Relaxed crystal structures

CaV4O6 (P21/m), relaxed in r2SCAN+U:
{"group": "P2_1/m", "cell": {"a": 3.039, "b": 15.339, "c": 5.14, "beta": 106.02}, "sites": [["Ca", "2e", 0.1485, 0.25, 0.3141], ["V", "4f", 0.0978, 0.6344, 0.1856], ["V", "4f", 0.3774, 0.5425, 0.7165], ["O", "2a", 0, 0, 0], ["O", "2e", 0.8133, 0.25, 0.6637], ["O", "4f", 0.2633, 0.0825, 0.5481], ["O", "4f", 0.4629, 0.6551, 0.9112]]}

CaHoV2O6 (Pc), relaxed in r2SCAN+U:
{"group": "Pc", "cell": {"a": 5.278, "b": 5.499, "c": 9.148, "beta": 124.59}, "sites": [["Ca", "2a", 0, 0.1966, 0], ["Ho", "2a", 0.4653, 0.3152, 0.4975], ["V", "2a", 0.235, 0.2463, 0.7487], ["V", "2a", 0.737, 0.2464, 0.2481], ["O", "2a", 0.0917, 0.0549, 0.299], ["O", "2a", 0.3946, 0.4602, 0.2015], ["O", "2a", 0.4897, 0.0537, 0.6952], ["O", "2a", 0.579, 0.2796, 0.0086], ["O", "2a", 0.8695, 0.2229, 0.4881], ["O", "2a", 0.9917, 0.4598, 0.7973]]}

SnV3O9 (Cc), relaxed in r2SCAN+U:
{"group": "Cc", "cell": {"a": 14.309, "b": 7.105, "c": 10.277, "beta": 126.4}, "sites": [["Sn", "4a", 0, 0.2454, 0], ["V", "4a", 0.127, 0.4051, 0.8166], ["V", "4a", 0.2528, 0.0352, 0.7539], ["V", "4a", 0.3676, 0.3997, 0.6778], ["O", "4a", 0.0189, 0.3616, 0.8359], ["O", "4a", 0.0951, 0.4582, 0.1597], ["O", "4a", 0.1479, 0.0941, 0.0941], ["O", "4a", 0.1921, 0.1821, 0.8156], ["O", "4a", 0.25, 0.4954, 0.504], ["O", "4a", 0.3235, 0.1726, 0.6962], ["O", "4a", 0.35, 0.1086, 0.4078], ["O", "4a", 0.4051, 0.4693, 0.3385], ["O", "4a", 0.4786, 0.3739, 0.6631]]}

KV3O7 (C2/m), relaxed in r2SCAN+U:
{"group": "C2/m", "cell": {"a": 16.14, "b": 3.726, "c": 12.042, "beta": 127.96}, "sites": [["K", "4i", 0.1749, 0, 0.0857], ["V", "4i", 0.0608, 0, 0.6776], ["V", "4i", 0.2098, 0, 0.5563], ["V", "4i", 0.4475, 0, 0.7363], ["O", "4i", 0.066, 0, 0.3241], ["O", "4i", 0.1038, 0, 0.5763], ["O", "4i", 0.1678, 0, 0.8382], ["O", "4i", 0.2995, 0, 0.4947], ["O", "4i", 0.3178, 0, 0.7264], ["O", "4i", 0.4647, 0, 0.0947], ["O", "4i", 0.4729, 0, 0.3368]]}

KV3O7 (Pmmn), relaxed in r2SCAN+U:
{"group": "Pmmn", "origin": 2, "cell": {"a": 5.314, "b": 10.282, "c": 5.99}, "sites": [["K", "2a", 0.25, 0.25, 0.1226], ["V", "2b", 0.25, 0.75, 0.4285], ["V", "4e", 0.25, 0.0165, 0.612], ["O", "2b", 0.25, 0.75, 0.1638], ["O", "4e", 0.25, 0.0363, 0.8757], ["O", "8g", 0.0173, 0.6227, 0.5217]]}
